Relaxed structures from a DFT study of an adlayer of atomic F on Ni(111)

They can include metastable forms and reference structures, such as a clean host or a free molecule. Learned potentials proposed many of the starting structures, and made any amorphous part.

A slab (F10Ni64, net moment 45 μB), relaxed in rev-vdW-DF2 with the first 32 atoms held:
74
Lattice="9.8909 0 0 -4.9455 8.5658 0 0 0 20" pbc="T T F"
Ni 0 0 6
Ni 2.473 0 6
Ni 4.946 0 6
Ni 7.418 0 6
Ni -1.236 2.141 6
Ni 1.236 2.141 6
Ni 3.709 2.141 6
Ni 6.182 2.141 6
Ni -2.473 4.283 6
Ni 0 4.283 6
Ni 2.473 4.283 6
Ni 4.946 4.283 6
Ni -3.709 6.424 6
Ni -1.236 6.424 6
Ni 1.236 6.424 6
Ni 3.709 6.424 6
Ni 0 1.428 8.019
Ni 2.473 1.428 8.019
Ni 4.946 1.428 8.019
Ni 7.418 1.428 8.019
Ni -1.236 3.569 8.019
Ni 1.236 3.569 8.019
Ni 3.709 3.569 8.019
Ni 6.182 3.569 8.019
Ni -2.473 5.71 8.019
Ni 0 5.71 8.019
Ni 2.473 5.71 8.019
Ni 4.946 5.71 8.019
Ni -3.709 7.852 8.019
Ni -1.236 7.852 8.019
Ni 1.236 7.852 8.019
Ni 3.709 7.852 8.019
Ni 1.256 0.705 10.016
Ni 6.179 0.702 10.047
Ni 8.652 0.711 10.043
Ni 2.487 2.842 10.019
Ni -0.012 2.859 10.023
Ni -1.23 5.012 10.012
Ni 1.248 5.013 10.018
Ni 3.711 5.007 10.009
Ni 6.185 5.003 10.018
Ni 4.952 7.12 10.038
Ni 3.7 0.721 10.074
Ni 4.962 2.844 10.057
Ni 7.427 2.838 10.064
Ni -2.477 7.131 10.054
Ni -0.005 7.147 10.084
Ni 2.475 7.139 10.087
Ni 9.875 0.006 11.955
Ni 1.249 2.145 11.973
Ni 7.428 4.247 11.981
Ni 0.024 4.278 11.972
Ni 2.465 4.281 11.961
Ni 4.956 4.261 11.976
Ni 2.455 0.038 12.092
Ni 4.988 0.013 12.055
Ni -1.149 2.206 12.115
Ni 3.629 2.189 12.126
Ni 6.209 2.215 12.062
Ni -1.23 6.374 12.066
Ni 1.254 6.392 12.131
Ni 3.697 6.406 12.095
Ni 6.176 6.406 12.097
Ni 2.498 8.55 12.068
F 7.505 1.435 13.442
F 4.961 1.535 13.434
F -1.174 7.829 13.427
F 0.392 5.33 13.532
F -2.414 5.422 13.468
F 4.773 5.479 13.467
F 2.506 7.199 13.535
F -3.875 8.021 13.451
F 0.192 2.228 13.554
F 2.926 3.357 13.554

A slab (F10Ni64, net moment 45.1 μB), relaxed in rev-vdW-DF2 with the first 32 atoms held:
74
Lattice="9.8909 0 0 -4.9455 8.5658 0 0 0 20" pbc="T T F"
Ni 0 0 6
Ni 2.473 0 6
Ni 4.946 0 6
Ni 7.418 0 6
Ni -1.236 2.141 6
Ni 1.236 2.141 6
Ni 3.709 2.141 6
Ni 6.182 2.141 6
Ni -2.473 4.283 6
Ni 0 4.283 6
Ni 2.473 4.283 6
Ni 4.946 4.283 6
Ni -3.709 6.424 6
Ni -1.236 6.424 6
Ni 1.236 6.424 6
Ni 3.709 6.424 6
Ni 0 1.428 8.019
Ni 2.473 1.428 8.019
Ni 4.946 1.428 8.019
Ni 7.418 1.428 8.019
Ni -1.236 3.569 8.019
Ni 1.236 3.569 8.019
Ni 3.709 3.569 8.019
Ni 6.182 3.569 8.019
Ni -2.473 5.71 8.019
Ni 0 5.71 8.019
Ni 2.473 5.71 8.019
Ni 4.946 5.71 8.019
Ni -3.709 7.852 8.019
Ni -1.236 7.852 8.019
Ni 1.236 7.852 8.019
Ni 3.709 7.852 8.019
Ni 1.229 0.707 10.049
Ni 6.208 0.715 10.033
Ni 2.475 2.847 10.033
Ni 4.955 2.831 10.022
Ni 7.435 2.839 10.036
Ni -1.224 4.983 10.006
Ni 1.229 5.006 10.029
Ni 3.716 5.013 10.015
Ni 6.185 5.011 10.014
Ni 0.009 7.133 10.007
Ni 3.701 0.709 10.05
Ni 8.665 0.694 10.08
Ni 0.011 2.849 10.077
Ni -2.47 7.145 10.06
Ni 2.47 7.14 10.067
Ni 4.95 7.116 10.079
Ni 4.923 0.004 11.976
Ni 3.771 2.164 12.049
Ni -2.462 4.269 11.959
Ni 2.475 4.26 11.952
Ni 4.944 4.288 11.959
Ni -1.237 6.428 11.977
Ni 0.044 0.009 12.056
Ni 7.391 0.016 12.089
Ni -1.213 2.167 12.088
Ni 1.249 2.16 12.07
Ni 6.165 2.178 12.057
Ni -0.007 4.274 12.086
Ni 6.194 6.319 12.133
Ni 1.229 6.411 12.067
Ni 3.734 6.354 12.118
Ni -2.389 8.536 12.059
F 2.555 1.519 13.446
F -3.588 7.809 13.441
F 3.745 7.854 13.434
F 7.4 1.74 13.497
F 0.078 2.837 13.53
F 4.879 3.058 13.484
F 2.657 5.354 13.5
F -0.249 5.658 13.46
F 1.013 7.99 13.461
F 6.863 5.122 13.555

A slab (F10Ni64, net moment 45 μB), relaxed in rev-vdW-DF2 with the first 32 atoms held:
74
Lattice="9.8909 0 0 -4.9455 8.5658 0 0 0 20" pbc="T T F"
Ni 0 0 6
Ni 2.473 0 6
Ni 4.946 0 6
Ni 7.418 0 6
Ni -1.236 2.141 6
Ni 1.236 2.141 6
Ni 3.709 2.141 6
Ni 6.182 2.141 6
Ni -2.473 4.283 6
Ni 0 4.283 6
Ni 2.473 4.283 6
Ni 4.946 4.283 6
Ni -3.709 6.424 6
Ni -1.236 6.424 6
Ni 1.236 6.424 6
Ni 3.709 6.424 6
Ni 0 1.428 8.019
Ni 2.473 1.428 8.019
Ni 4.946 1.428 8.019
Ni 7.418 1.428 8.019
Ni -1.236 3.569 8.019
Ni 1.236 3.569 8.019
Ni 3.709 3.569 8.019
Ni 6.182 3.569 8.019
Ni -2.473 5.71 8.019
Ni 0 5.71 8.019
Ni 2.473 5.71 8.019
Ni 4.946 5.71 8.019
Ni -3.709 7.852 8.019
Ni -1.236 7.852 8.019
Ni 1.236 7.852 8.019
Ni 3.709 7.852 8.019
Ni 1.23 0.709 10.048
Ni 6.202 0.705 10.012
Ni 2.475 2.847 10.042
Ni 4.947 2.836 10.023
Ni 7.443 2.849 10.017
Ni -1.222 4.986 10.01
Ni 1.23 5.002 10.036
Ni 3.715 5.011 10.017
Ni 6.182 5.008 10.019
Ni 0.01 7.131 10.015
Ni 3.703 0.721 10.065
Ni 8.664 0.697 10.083
Ni 0.007 2.848 10.087
Ni -2.469 7.149 10.059
Ni 2.47 7.132 10.053
Ni 4.951 7.119 10.074
Ni 4.927 0.013 11.979
Ni 6.198 2.153 11.97
Ni 2.476 4.253 11.958
Ni 4.963 4.279 11.972
Ni 7.422 4.265 11.962
Ni -1.241 6.431 11.976
Ni 0.038 0.018 12.052
Ni 7.384 0.018 12.068
Ni -1.248 2.161 12.129
Ni 1.24 2.16 12.069
Ni 3.817 2.172 12.115
Ni -0.014 4.274 12.098
Ni 6.188 6.318 12.125
Ni 1.225 6.418 12.083
Ni 3.738 6.378 12.099
Ni -2.39 8.539 12.061
F 2.531 1.481 13.441
F 2.538 5.473 13.449
F -3.602 7.795 13.433
F 3.729 7.906 13.429
F 7.292 1.949 13.531
F 0.081 2.837 13.537
F -0.285 5.663 13.47
F 1.024 8.038 13.468
F 4.494 3.329 13.553
F 6.843 5.119 13.554

A slab (F10Ni64, net moment 44.9 μB), relaxed in rev-vdW-DF2 with the first 32 atoms held:
74
Lattice="9.8909 0 0 -4.9455 8.5658 0 0 0 20" pbc="T T F"
Ni 0 0 6
Ni 2.473 0 6
Ni 4.946 0 6
Ni 7.418 0 6
Ni -1.236 2.141 6
Ni 1.236 2.141 6
Ni 3.709 2.141 6
Ni 6.182 2.141 6
Ni -2.473 4.283 6
Ni 0 4.283 6
Ni 2.473 4.283 6
Ni 4.946 4.283 6
Ni -3.709 6.424 6
Ni -1.236 6.424 6
Ni 1.236 6.424 6
Ni 3.709 6.424 6
Ni 0 1.428 8.019
Ni 2.473 1.428 8.019
Ni 4.946 1.428 8.019
Ni 7.418 1.428 8.019
Ni -1.236 3.569 8.019
Ni 1.236 3.569 8.019
Ni 3.709 3.569 8.019
Ni 6.182 3.569 8.019
Ni -2.473 5.71 8.019
Ni 0 5.71 8.019
Ni 2.473 5.71 8.019
Ni 4.946 5.71 8.019
Ni -3.709 7.852 8.019
Ni -1.236 7.852 8.019
Ni 1.236 7.852 8.019
Ni 3.709 7.852 8.019
Ni 6.172 0.693 10.017
Ni 8.675 0.714 10.011
Ni 0.004 2.871 10.013
Ni 2.483 2.862 10.02
Ni 4.955 2.853 9.993
Ni 7.413 2.876 10.018
Ni 3.706 4.988 10.02
Ni -2.455 7.13 10.05
Ni 2.455 7.127 10.015
Ni 4.962 7.129 10.046
Ni 1.24 0.696 10.067
Ni 3.7 0.706 10.069
Ni -1.222 5.009 10.088
Ni 1.242 4.989 10.05
Ni 6.197 5.003 10.086
Ni -0.002 7.133 10.117
Ni 7.419 0.003 11.961
Ni 1.254 2.11 11.977
Ni 3.732 2.145 12.001
Ni 6.201 2.137 11.965
Ni 8.656 2.128 11.955
Ni 4.962 4.262 12.01
Ni 3.749 6.419 11.961
Ni 5.047 0.048 12.133
Ni 2.466 0.081 12.079
Ni 9.812 0.069 12.097
Ni 0.013 4.228 12.076
Ni 7.383 4.184 12.127
Ni 2.502 4.265 12.081
Ni -1.27 6.434 12.125
Ni 6.109 6.404 12.079
Ni 1.292 6.459 12.1
F 0.045 5.682 13.439
F -3.797 7.932 13.438
F 8.469 0.059 13.542
F -1.61 3.116 13.533
F 1.262 3.28 13.468
F 4.071 3.394 13.481
F -2.672 5.595 13.478
F 2.684 5.864 13.455
F -1.222 8.022 13.461
F 5.781 1.194 13.557

A slab (F12Ni64, net moment 46.5 μB), relaxed in rev-vdW-DF2 with the first 32 atoms held:
76
Lattice="9.8909 0 0 -4.9455 8.5658 0 0 0 20" pbc="T T F"
Ni 0 0 6
Ni 2.473 0 6
Ni 4.946 0 6
Ni 7.418 0 6
Ni -1.236 2.141 6
Ni 1.236 2.141 6
Ni 3.709 2.141 6
Ni 6.182 2.141 6
Ni -2.473 4.283 6
Ni 0 4.283 6
Ni 2.473 4.283 6
Ni 4.946 4.283 6
Ni -3.709 6.424 6
Ni -1.236 6.424 6
Ni 1.236 6.424 6
Ni 3.709 6.424 6
Ni 0 1.428 8.019
Ni 2.473 1.428 8.019
Ni 4.946 1.428 8.019
Ni 7.418 1.428 8.019
Ni -1.236 3.569 8.019
Ni 1.236 3.569 8.019
Ni 3.709 3.569 8.019
Ni 6.182 3.569 8.019
Ni -2.473 5.71 8.019
Ni 0 5.71 8.019
Ni 2.473 5.71 8.019
Ni 4.946 5.71 8.019
Ni -3.709 7.852 8.019
Ni -1.236 7.852 8.019
Ni 1.236 7.852 8.019
Ni 3.709 7.852 8.019
Ni 1.229 0.718 10.031
Ni 3.722 0.717 10.03
Ni 6.175 0.717 10.031
Ni 8.668 0.717 10.03
Ni 0.003 2.842 10.03
Ni 4.949 2.842 10.03
Ni -1.243 5.001 10.032
Ni 1.249 5 10.03
Ni 3.702 5.001 10.031
Ni 6.195 5 10.03
Ni -2.469 7.125 10.031
Ni 2.476 7.125 10.03
Ni 2.477 2.853 10.076
Ni 7.423 2.853 10.076
Ni 0.004 7.136 10.077
Ni 4.95 7.136 10.076
Ni 0.006 4.28 11.946
Ni 4.952 4.279 11.946
Ni -2.467 8.562 11.946
Ni 2.479 8.562 11.946
Ni 1.254 2.145 12.094
Ni 3.702 2.145 12.09
Ni 6.2 2.145 12.094
Ni 8.648 2.145 12.09
Ni 2.478 4.266 12.095
Ni 7.424 4.265 12.093
Ni -1.218 6.428 12.095
Ni 1.23 6.428 12.09
Ni 3.727 6.428 12.094
Ni 6.175 6.428 12.091
Ni 0.006 8.549 12.094
Ni 4.951 8.549 12.094
F 0.006 1.425 13.435
F 4.951 1.425 13.435
F -2.467 5.708 13.436
F 2.478 5.708 13.435
F 2.482 2.851 13.484
F 7.427 2.851 13.483
F 0.009 7.133 13.484
F 4.954 7.133 13.483
F 0.008 4.279 13.715
F 4.953 4.279 13.715
F -2.465 8.563 13.715
F 2.48 8.562 13.715

A slab (F12Ni64, net moment 46.8 μB), relaxed in rev-vdW-DF2 with the first 32 atoms held:
76
Lattice="9.8909 0 0 -4.9455 8.5658 0 0 0 20" pbc="T T F"
Ni 0 0 6
Ni 2.473 0 6
Ni 4.946 0 6
Ni 7.418 0 6
Ni -1.236 2.141 6
Ni 1.236 2.141 6
Ni 3.709 2.141 6
Ni 6.182 2.141 6
Ni -2.473 4.283 6
Ni 0 4.283 6
Ni 2.473 4.283 6
Ni 4.946 4.283 6
Ni -3.709 6.424 6
Ni -1.236 6.424 6
Ni 1.236 6.424 6
Ni 3.709 6.424 6
Ni 0 1.428 8.019
Ni 2.473 1.428 8.019
Ni 4.946 1.428 8.019
Ni 7.418 1.428 8.019
Ni -1.236 3.569 8.019
Ni 1.236 3.569 8.019
Ni 3.709 3.569 8.019
Ni 6.182 3.569 8.019
Ni -2.473 5.71 8.019
Ni 0 5.71 8.019
Ni 2.473 5.71 8.019
Ni 4.946 5.71 8.019
Ni -3.709 7.852 8.019
Ni -1.236 7.852 8.019
Ni 1.236 7.852 8.019
Ni 3.709 7.852 8.019
Ni 3.706 0.702 10.039
Ni 8.667 0.703 10.039
Ni 0.013 2.839 10.029
Ni 2.47 2.84 10.029
Ni -1.246 5.01 10.014
Ni 1.241 4.99 9.977
Ni 3.728 5.01 10.014
Ni 6.186 5.016 10.04
Ni 1.241 0.697 10.066
Ni 6.186 0.719 10.052
Ni 4.961 2.849 10.051
Ni 7.413 2.849 10.052
Ni -2.464 7.143 10.093
Ni 0.004 7.122 10.055
Ni 2.48 7.122 10.054
Ni 4.948 7.143 10.094
Ni 0.019 4.252 11.942
Ni 2.47 4.252 11.944
Ni 5.003 0.009 12.009
Ni 7.376 0.009 12.006
Ni -1.261 2.184 12
Ni 3.75 2.182 12.001
Ni 4.951 4.242 12.003
Ni 7.428 4.243 12.002
Ni 1.244 6.392 12.041
Ni -0.023 0.057 12.104
Ni 2.511 0.055 12.103
Ni 1.244 2.236 12.072
Ni -3.702 6.418 12.104
Ni -1.198 6.399 12.103
Ni 3.686 6.399 12.108
Ni 6.191 2.141 12.351
F 0.033 5.431 13.435
F 2.451 5.43 13.438
F -2.458 5.58 13.43
F 4.943 5.58 13.429
F -3.702 7.918 13.441
F -1.085 7.914 13.443
F 3.573 7.915 13.443
F 6.191 0.541 13.548
F -0.042 1.701 13.454
F 2.533 1.697 13.453
F 7.566 2.949 13.537
F 4.814 2.951 13.537

A slab (F12Ni64, net moment 46.7 μB), relaxed in rev-vdW-DF2 with the first 32 atoms held:
76
Lattice="9.8909 0 0 -4.9455 8.5658 0 0 0 20" pbc="T T F"
Ni 0 0 6
Ni 2.473 0 6
Ni 4.946 0 6
Ni 7.418 0 6
Ni -1.236 2.141 6
Ni 1.236 2.141 6
Ni 3.709 2.141 6
Ni 6.182 2.141 6
Ni -2.473 4.283 6
Ni 0 4.283 6
Ni 2.473 4.283 6
Ni 4.946 4.283 6
Ni -3.709 6.424 6
Ni -1.236 6.424 6
Ni 1.236 6.424 6
Ni 3.709 6.424 6
Ni 0 1.428 8.019
Ni 2.473 1.428 8.019
Ni 4.946 1.428 8.019
Ni 7.418 1.428 8.019
Ni -1.236 3.569 8.019
Ni 1.236 3.569 8.019
Ni 3.709 3.569 8.019
Ni 6.182 3.569 8.019
Ni -2.473 5.71 8.019
Ni 0 5.71 8.019
Ni 2.473 5.71 8.019
Ni 4.946 5.71 8.019
Ni -3.709 7.852 8.019
Ni -1.236 7.852 8.019
Ni 1.236 7.852 8.019
Ni 3.709 7.852 8.019
Ni 1.238 0.703 10.037
Ni 3.715 0.703 10.037
Ni 6.184 0.703 10.037
Ni 8.661 0.703 10.037
Ni 2.477 2.84 10.03
Ni 7.423 2.84 10.03
Ni -1.223 5.006 10.022
Ni 1.23 5.006 10.022
Ni 3.722 5.006 10.022
Ni 6.176 5.006 10.022
Ni 0.005 2.847 10.057
Ni 4.95 2.847 10.057
Ni -2.468 7.119 10.072
Ni 0.004 7.12 10.063
Ni 2.477 7.119 10.072
Ni 4.949 7.12 10.063
Ni 2.479 4.255 11.937
Ni 7.424 4.255 11.937
Ni 0.007 0.06 12.026
Ni 2.48 0.055 12.002
Ni 4.953 0.06 12.026
Ni 7.425 0.055 12.002
Ni 0.006 4.253 12.032
Ni 4.951 4.253 12.032
Ni -1.226 2.18 12.075
Ni 1.237 2.181 12.076
Ni 3.719 2.18 12.075
Ni 6.183 2.181 12.076
Ni -3.686 6.408 12.127
Ni -1.248 6.408 12.133
Ni 1.259 6.408 12.127
Ni 3.698 6.408 12.133
F -3.707 7.976 13.412
F -1.224 7.98 13.413
F 1.239 7.976 13.412
F 3.721 7.98 13.413
F 2.479 1.844 13.519
F 7.425 1.844 13.519
F 0.008 2.852 13.502
F 4.953 2.851 13.502
F -2.467 5.322 13.484
F 2.478 5.322 13.484
F 0.005 5.587 13.45
F 4.951 5.586 13.45

A slab (F12Ni64, net moment 46.7 μB), relaxed in rev-vdW-DF2 with the first 32 atoms held:
76
Lattice="9.8909 0 0 -4.9455 8.5658 0 0 0 20" pbc="T T F"
Ni 0 0 6
Ni 2.473 0 6
Ni 4.946 0 6
Ni 7.418 0 6
Ni -1.236 2.141 6
Ni 1.236 2.141 6
Ni 3.709 2.141 6
Ni 6.182 2.141 6
Ni -2.473 4.283 6
Ni 0 4.283 6
Ni 2.473 4.283 6
Ni 4.946 4.283 6
Ni -3.709 6.424 6
Ni -1.236 6.424 6
Ni 1.236 6.424 6
Ni 3.709 6.424 6
Ni 0 1.428 8.019
Ni 2.473 1.428 8.019
Ni 4.946 1.428 8.019
Ni 7.418 1.428 8.019
Ni -1.236 3.569 8.019
Ni 1.236 3.569 8.019
Ni 3.709 3.569 8.019
Ni 6.182 3.569 8.019
Ni -2.473 5.71 8.019
Ni 0 5.71 8.019
Ni 2.473 5.71 8.019
Ni 4.946 5.71 8.019
Ni -3.709 7.852 8.019
Ni -1.236 7.852 8.019
Ni 1.236 7.852 8.019
Ni 3.709 7.852 8.019
Ni 1.234 0.703 10.038
Ni 3.711 0.703 10.038
Ni 6.18 0.703 10.039
Ni 8.657 0.703 10.038
Ni 2.473 2.84 10.03
Ni 7.418 2.839 10.03
Ni -1.227 5.006 10.021
Ni 1.227 5.007 10.022
Ni 3.718 5.006 10.021
Ni 6.172 5.006 10.021
Ni 0 2.848 10.056
Ni 4.945 2.848 10.056
Ni -2.473 7.12 10.072
Ni 0 7.121 10.063
Ni 2.473 7.121 10.073
Ni 4.945 7.12 10.063
Ni 2.473 4.254 11.937
Ni 7.418 4.256 11.937
Ni 0 0.06 12.026
Ni 2.473 0.054 12.004
Ni 4.946 0.06 12.026
Ni 7.418 0.056 12.008
Ni 0 4.254 12.031
Ni 4.945 4.254 12.031
Ni -1.231 2.182 12.07
Ni 1.231 2.181 12.071
Ni 3.715 2.181 12.071
Ni 6.176 2.182 12.071
Ni -3.692 6.407 12.129
Ni -1.253 6.407 12.128
Ni 1.253 6.408 12.129
Ni 3.693 6.407 12.129
F 0 5.584 13.449
F 4.945 5.583 13.449
F -3.715 7.976 13.413
F -1.231 7.976 13.413
F 1.23 7.976 13.414
F 3.716 7.976 13.414
F 2.473 1.838 13.515
F 7.418 1.838 13.514
F 0 2.846 13.501
F 4.945 2.846 13.501
F -2.473 5.322 13.483
F 2.473 5.322 13.484

A slab (F14Ni64, net moment 48.2 μB), relaxed in rev-vdW-DF2 with the first 32 atoms held:
78
Lattice="9.8909 0 0 -4.9455 8.5658 0 0 0 20" pbc="T T F"
Ni 0 0 6
Ni 2.473 0 6
Ni 4.946 0 6
Ni 7.418 0 6
Ni -1.236 2.141 6
Ni 1.236 2.141 6
Ni 3.709 2.141 6
Ni 6.182 2.141 6
Ni -2.473 4.283 6
Ni 0 4.283 6
Ni 2.473 4.283 6
Ni 4.946 4.283 6
Ni -3.709 6.424 6
Ni -1.236 6.424 6
Ni 1.236 6.424 6
Ni 3.709 6.424 6
Ni 0 1.428 8.019
Ni 2.473 1.428 8.019
Ni 4.946 1.428 8.019
Ni 7.418 1.428 8.019
Ni -1.236 3.569 8.019
Ni 1.236 3.569 8.019
Ni 3.709 3.569 8.019
Ni 6.182 3.569 8.019
Ni -2.473 5.71 8.019
Ni 0 5.71 8.019
Ni 2.473 5.71 8.019
Ni 4.946 5.71 8.019
Ni -3.709 7.852 8.019
Ni -1.236 7.852 8.019
Ni 1.236 7.852 8.019
Ni 3.709 7.852 8.019
Ni 3.701 0.718 10.022
Ni 6.197 0.718 10.021
Ni 8.671 0.725 10.05
Ni 4.949 2.852 10.04
Ni 1.235 4.977 10.05
Ni -2.468 7.136 10.04
Ni 0.004 7.123 10.021
Ni 2.477 7.136 10.039
Ni 1.228 0.724 10.05
Ni 0.004 2.853 10.111
Ni 2.46 2.857 10.05
Ni 7.44 2.857 10.05
Ni -1.227 4.977 10.05
Ni 3.706 4.99 10.05
Ni 6.193 4.99 10.05
Ni 4.95 7.144 10.05
Ni 3.773 2.09 12.027
Ni 6.13 2.09 12.023
Ni 4.95 4.271 12.027
Ni -3.696 6.426 12.027
Ni 3.706 6.426 12.027
Ni -1.218 6.495 12.023
Ni 1.229 6.495 12.024
Ni -2.397 8.536 12.027
Ni 2.408 8.537 12.024
Ni 0.006 8.562 11.974
Ni 0.005 0.004 12.081
Ni 1.279 2.117 12.131
Ni 8.622 2.116 12.132
Ni -2.462 4.276 12.081
Ni 0.006 4.323 12.132
Ni 2.472 4.276 12.081
F 2.657 1.321 13.421
F 7.241 1.319 13.421
F 3.746 3.484 13.4
F 6.154 3.482 13.399
F 4.951 5.707 13.391
F -2.412 5.777 13.399
F 2.423 5.776 13.399
F 0.005 5.918 13.421
F -3.617 7.862 13.4
F 3.627 7.862 13.399
F 0.004 1.409 13.466
F -1.247 3.575 13.466
F 1.255 3.575 13.466
F 0.002 8.565 13.753

A slab (F14Ni64, net moment 48.4 μB), relaxed in rev-vdW-DF2 with the first 32 atoms held:
78
Lattice="9.8909 0 0 -4.9455 8.5658 0 0 0 20" pbc="T T F"
Ni 0 0 6
Ni 2.473 0 6
Ni 4.946 0 6
Ni 7.418 0 6
Ni -1.236 2.141 6
Ni 1.236 2.141 6
Ni 3.709 2.141 6
Ni 6.182 2.141 6
Ni -2.473 4.283 6
Ni 0 4.283 6
Ni 2.473 4.283 6
Ni 4.946 4.283 6
Ni -3.709 6.424 6
Ni -1.236 6.424 6
Ni 1.236 6.424 6
Ni 3.709 6.424 6
Ni 0 1.428 8.019
Ni 2.473 1.428 8.019
Ni 4.946 1.428 8.019
Ni 7.418 1.428 8.019
Ni -1.236 3.569 8.019
Ni 1.236 3.569 8.019
Ni 3.709 3.569 8.019
Ni 6.182 3.569 8.019
Ni -2.473 5.71 8.019
Ni 0 5.71 8.019
Ni 2.473 5.71 8.019
Ni 4.946 5.71 8.019
Ni -3.709 7.852 8.019
Ni -1.236 7.852 8.019
Ni 1.236 7.852 8.019
Ni 3.709 7.852 8.019
Ni 6.179 0.704 10.037
Ni 8.658 0.704 10.037
Ni 0.01 2.857 10.037
Ni 4.936 2.857 10.037
Ni 7.418 2.855 10.018
Ni -1.23 5.004 10.037
Ni 1.25 5.005 10.046
Ni 3.695 5.005 10.047
Ni 6.175 5.004 10.036
Ni 2.473 7.122 10.047
Ni 1.236 0.714 10.055
Ni 3.709 0.714 10.054
Ni 2.473 2.859 10.07
Ni -2.473 7.138 10.055
Ni 0.003 7.136 10.07
Ni 4.942 7.136 10.07
Ni 7.418 0.052 12.014
Ni 6.23 2.17 12.015
Ni 8.606 2.17 12.016
Ni 7.418 4.228 12.014
Ni -0.045 4.257 12.014
Ni 4.99 4.257 12.014
Ni -0.012 0.023 12.059
Ni 2.473 0 12.058
Ni 4.958 0.023 12.059
Ni 1.21 2.14 12.059
Ni 3.736 2.14 12.058
Ni 2.473 4.284 12.106
Ni -3.695 6.402 12.058
Ni -1.25 6.402 12.059
Ni 1.237 6.424 12.106
Ni 3.709 6.424 12.107
F 2.473 1.444 13.416
F -0.169 1.526 13.431
F 5.115 1.526 13.431
F 1.143 3.565 13.417
F 3.803 3.564 13.417
F -2.473 5.515 13.43
F -0.051 5.632 13.418
F 4.996 5.632 13.418
F -3.722 7.843 13.415
F -1.222 7.844 13.416
F 1.281 7.935 13.417
F 3.666 7.935 13.418
F 7.418 2.855 13.499
F 2.473 5.711 13.469

A slab (F14Ni64, net moment 48.4 μB), relaxed in rev-vdW-DF2 with the first 32 atoms held:
78
Lattice="9.8909 0 0 -4.9455 8.5658 0 0 0 20" pbc="T T F"
Ni 0 0 6
Ni 2.473 0 6
Ni 4.946 0 6
Ni 7.418 0 6
Ni -1.236 2.141 6
Ni 1.236 2.141 6
Ni 3.709 2.141 6
Ni 6.182 2.141 6
Ni -2.473 4.283 6
Ni 0 4.283 6
Ni 2.473 4.283 6
Ni 4.946 4.283 6
Ni -3.709 6.424 6
Ni -1.236 6.424 6
Ni 1.236 6.424 6
Ni 3.709 6.424 6
Ni 0 1.428 8.019
Ni 2.473 1.428 8.019
Ni 4.946 1.428 8.019
Ni 7.418 1.428 8.019
Ni -1.236 3.569 8.019
Ni 1.236 3.569 8.019
Ni 3.709 3.569 8.019
Ni 6.182 3.569 8.019
Ni -2.473 5.71 8.019
Ni 0 5.71 8.019
Ni 2.473 5.71 8.019
Ni 4.946 5.71 8.019
Ni -3.709 7.852 8.019
Ni -1.236 7.852 8.019
Ni 1.236 7.852 8.019
Ni 3.709 7.852 8.019
Ni 1.226 0.727 10.037
Ni 3.711 0.718 10.041
Ni 6.199 0.724 10.027
Ni 4.936 2.865 10.034
Ni -1.23 4.981 10.037
Ni 6.183 4.994 10.05
Ni -2.471 7.139 10.041
Ni 0.004 7.138 10.041
Ni 2.476 7.125 10.034
Ni 4.943 7.141 10.05
Ni 8.657 0.716 10.056
Ni 0.017 2.865 10.055
Ni 2.471 2.856 10.066
Ni 7.421 2.857 10.056
Ni 1.237 4.995 10.066
Ni 3.711 4.998 10.071
Ni 0.014 0.004 12.046
Ni 7.403 0.06 12.04
Ni 3.729 2.134 12.042
Ni 6.227 2.098 12.04
Ni 8.608 2.115 12.049
Ni -2.463 4.294 12.046
Ni -3.704 6.427 12.022
Ni 1.24 6.445 12.043
Ni -1.231 6.486 12.024
Ni -2.417 8.54 12.024
Ni -0.039 8.543 12.009
Ni 1.237 2.125 12.105
Ni -0.014 4.292 12.104
Ni 2.472 4.283 12.081
Ni 4.965 4.266 12.077
Ni 3.705 6.449 12.078
F 2.538 1.33 13.424
F -0.075 1.429 13.428
F 4.998 1.369 13.397
F -1.273 3.503 13.428
F 3.722 3.546 13.426
F 6.224 3.47 13.42
F 2.46 5.733 13.427
F 4.967 5.722 13.419
F -2.425 5.767 13.397
F -0.052 5.815 13.424
F -3.636 7.865 13.397
F 1.212 7.927 13.397
F 3.645 7.938 13.421
F 1.23 3.566 13.453
